Relaxed structures: SrNi2Si2N

A uniaxial stress strained SrNi2Si2N along [100]. Positive strain is tensile. Indices refer to the conventional cell of the ordered crystal (I4/mmm). The atoms and the rest of the lattice relaxed, so that the only stress is the imposed one.

SrNi2Si2N (I4/mmm), relaxed in r2SCAN-L (VASP):
{"group": "I4/mmm", "cell": {"a": 3.849, "c": 11.807}, "sites": [["N", "2b", 0, 0, 0.5], ["Ni", "4d", 0, 0.5, 0.25], ["Si", "4e", 0, 0, 0.3537], ["Sr", "2a", 0, 0, 0]]}

SrNi2Si2N (I4/mmm), relaxed in LDA (SIESTA):
{"group": "I4/mmm", "cell": {"a": 3.771, "c": 11.773}, "sites": [["N", "2b", 0, 0, 0.5], ["Ni", "4d", 0, 0.5, 0.25], ["Si", "4e", 0, 0, 0.3534], ["Sr", "2a", 0, 0, 0]]}

SrNi2Si2N (I4/mmm), +1% uniaxial strain along [100], relaxed in r2SCAN (our DFT code):
{"group": "Immm", "cell": {"a": 3.819, "b": 3.87, "c": 11.782}, "sites": [["N", "2c", 0, 0, 0.5], ["Ni", "4j", 0, 0.5, 0.2507], ["Si", "4i", 0, 0, 0.3534], ["Sr", "2a", 0, 0, 0]]}

SrNi2Si2N (I4/mmm), +1% uniaxial strain along [100], relaxed in PBEsol (our DFT code):
{"group": "Immm", "cell": {"a": 3.787, "b": 3.839, "c": 11.809}, "sites": [["N", "2c", 0, 0, 0.5], ["Ni", "4j", 0, 0.5, 0.2509], ["Si", "4i", 0, 0, 0.3536], ["Sr", "2a", 0, 0, 0]]}

SrNi2Si2N (I4/mmm), +1% uniaxial strain along [100], relaxed in r2SCAN-L (VASP):
{"group": "Immm", "cell": {"a": 3.837, "b": 3.887, "c": 11.779}, "sites": [["N", "2c", 0, 0, 0.5], ["Ni", "4j", 0, 0.5, 0.2507], ["Si", "4i", 0, 0, 0.3535], ["Sr", "2a", 0, 0, 0]]}

SrNi2Si2N (I4/mmm), +1% uniaxial strain along [100], relaxed in HSE06 (our DFT code):
{"group": "Immm", "cell": {"a": 3.799, "b": 3.851, "c": 11.8}, "sites": [["N", "2c", 0, 0, 0.5], ["Ni", "4j", 0, 0.5, 0.2507], ["Si", "4i", 0, 0, 0.3541], ["Sr", "2a", 0, 0, 0]]}

SrNi2Si2N (I4/mmm), +1% uniaxial strain along [100], relaxed in LDA (SIESTA):
{"group": "Immm", "cell": {"a": 3.757, "b": 3.809, "c": 11.746}, "sites": [["N", "2c", 0, 0, 0.5], ["Ni", "4j", 0, 0.5, 0.2509], ["Si", "4i", 0, 0, 0.3531], ["Sr", "2a", 0, 0, 0]]}

SrNi2Si2N (I4/mmm), +2% uniaxial strain along [100], relaxed in r2SCAN (our DFT code):
{"group": "Immm", "cell": {"a": 3.806, "b": 3.908, "c": 11.757}, "sites": [["N", "2c", 0, 0, 0.5], ["Ni", "4j", 0, 0.5, 0.2515], ["Si", "4i", 0, 0, 0.3532], ["Sr", "2a", 0, 0, 0]]}

SrNi2Si2N (I4/mmm), +2% uniaxial strain along [100], relaxed in PBEsol (our DFT code):
{"group": "Immm", "cell": {"a": 3.772, "b": 3.877, "c": 11.784}, "sites": [["N", "2c", 0, 0, 0.5], ["Ni", "4j", 0, 0.5, 0.2517], ["Si", "4i", 0, 0, 0.3534], ["Sr", "2a", 0, 0, 0]]}

SrNi2Si2N (I4/mmm), +2% uniaxial strain along [100], relaxed in r2SCAN-L (VASP):
{"group": "Immm", "cell": {"a": 3.823, "b": 3.926, "c": 11.752}, "sites": [["N", "2c", 0, 0, 0.5], ["Ni", "4j", 0, 0.5, 0.2515], ["Si", "4i", 0, 0, 0.3532], ["Sr", "2a", 0, 0, 0]]}

SrNi2Si2N (I4/mmm), +2% uniaxial strain along [100], relaxed in LDA (SIESTA):
{"group": "Immm", "cell": {"a": 3.742, "b": 3.847, "c": 11.722}, "sites": [["N", "2c", 0, 0, 0.5], ["Ni", "4j", 0, 0.5, 0.2519], ["Si", "4i", 0, 0, 0.3528], ["Sr", "2a", 0, 0, 0]]}

SrNi2Si2N (I4/mmm), +3% uniaxial strain along [100], relaxed in r2SCAN (our DFT code):
{"group": "Immm", "cell": {"a": 3.793, "b": 3.946, "c": 11.735}, "sites": [["N", "2c", 0, 0, 0.5], ["Ni", "4j", 0, 0.5, 0.2522], ["Si", "4i", 0, 0, 0.353], ["Sr", "2a", 0, 0, 0]]}

SrNi2Si2N (I4/mmm), +3% uniaxial strain along [100], relaxed in PBEsol (our DFT code):
{"group": "Immm", "cell": {"a": 3.758, "b": 3.915, "c": 11.761}, "sites": [["N", "2c", 0, 0, 0.5], ["Ni", "4j", 0, 0.5, 0.2526], ["Si", "4i", 0, 0, 0.3531], ["Sr", "2a", 0, 0, 0]]}

SrNi2Si2N (I4/mmm), +3% uniaxial strain along [100], relaxed in r2SCAN-L (VASP):
{"group": "Immm", "cell": {"a": 3.81, "b": 3.964, "c": 11.729}, "sites": [["N", "2c", 0, 0, 0.5], ["Ni", "4j", 0, 0.5, 0.2523], ["Si", "4i", 0, 0, 0.353], ["Sr", "2a", 0, 0, 0]]}

SrNi2Si2N (I4/mmm), +3% uniaxial strain along [100], relaxed in HSE06 (our DFT code):
{"group": "Immm", "cell": {"a": 3.781, "b": 3.927, "c": 11.725}, "sites": [["N", "2c", 0, 0, 0.5], ["Ni", "4j", 0, 0.5, 0.252], ["Si", "4i", 0, 0, 0.3534], ["Sr", "2a", 0, 0, 0]]}

SrNi2Si2N (I4/mmm), +3% uniaxial strain along [100], relaxed in LDA (SIESTA):
{"group": "Immm", "cell": {"a": 3.727, "b": 3.884, "c": 11.7}, "sites": [["N", "2c", 0, 0, 0.5], ["Ni", "4j", 0, 0.5, 0.2528], ["Si", "4i", 0, 0, 0.3526], ["Sr", "2a", 0, 0, 0]]}

SrNi2Si2N (I4/mmm), +3% uniaxial strain along [100], other dimensions held, relaxed in r2SCAN (our DFT code):
{"group": "Immm", "cell": {"a": 3.832, "b": 3.946, "c": 11.81}, "sites": [["N", "2c", 0, 0, 0.5], ["Ni", "4j", 0, 0.5, 0.2515], ["Si", "4i", 0, 0, 0.3531], ["Sr", "2a", 0, 0, 0]]}

SrNi2Si2N (I4/mmm), +3% uniaxial strain along [100], other dimensions held, relaxed in PBEsol (our DFT code):
{"group": "Immm", "cell": {"a": 3.801, "b": 3.915, "c": 11.836}, "sites": [["N", "2c", 0, 0, 0.5], ["Ni", "4j", 0, 0.5, 0.2518], ["Si", "4i", 0, 0, 0.3532], ["Sr", "2a", 0, 0, 0]]}

SrNi2Si2N (I4/mmm), +3% uniaxial strain along [100], other dimensions held, relaxed in r2SCAN-L (VASP):
{"group": "Immm", "cell": {"a": 3.849, "b": 3.964, "c": 11.807}, "sites": [["N", "2c", 0, 0, 0.5], ["Ni", "4j", 0, 0.5, 0.2515], ["Si", "4i", 0, 0, 0.3532], ["Sr", "2a", 0, 0, 0]]}

SrNi2Si2N (I4/mmm), +3% uniaxial strain along [100], other dimensions held, relaxed in HSE06 (our DFT code):
{"group": "Immm", "cell": {"a": 3.813, "b": 3.927, "c": 11.833}, "sites": [["N", "2c", 0, 0, 0.5], ["Ni", "4j", 0, 0.5, 0.2515], ["Si", "4i", 0, 0, 0.3538], ["Sr", "2a", 0, 0, 0]]}

SrNi2Si2N (I4/mmm), +3% uniaxial strain along [100], other dimensions held, relaxed in LDA (SIESTA):
{"group": "Immm", "cell": {"a": 3.771, "b": 3.884, "c": 11.773}, "sites": [["N", "2c", 0, 0, 0.5], ["Ni", "4j", 0, 0.5, 0.2519], ["Si", "4i", 0, 0, 0.3526], ["Sr", "2a", 0, 0, 0]]}
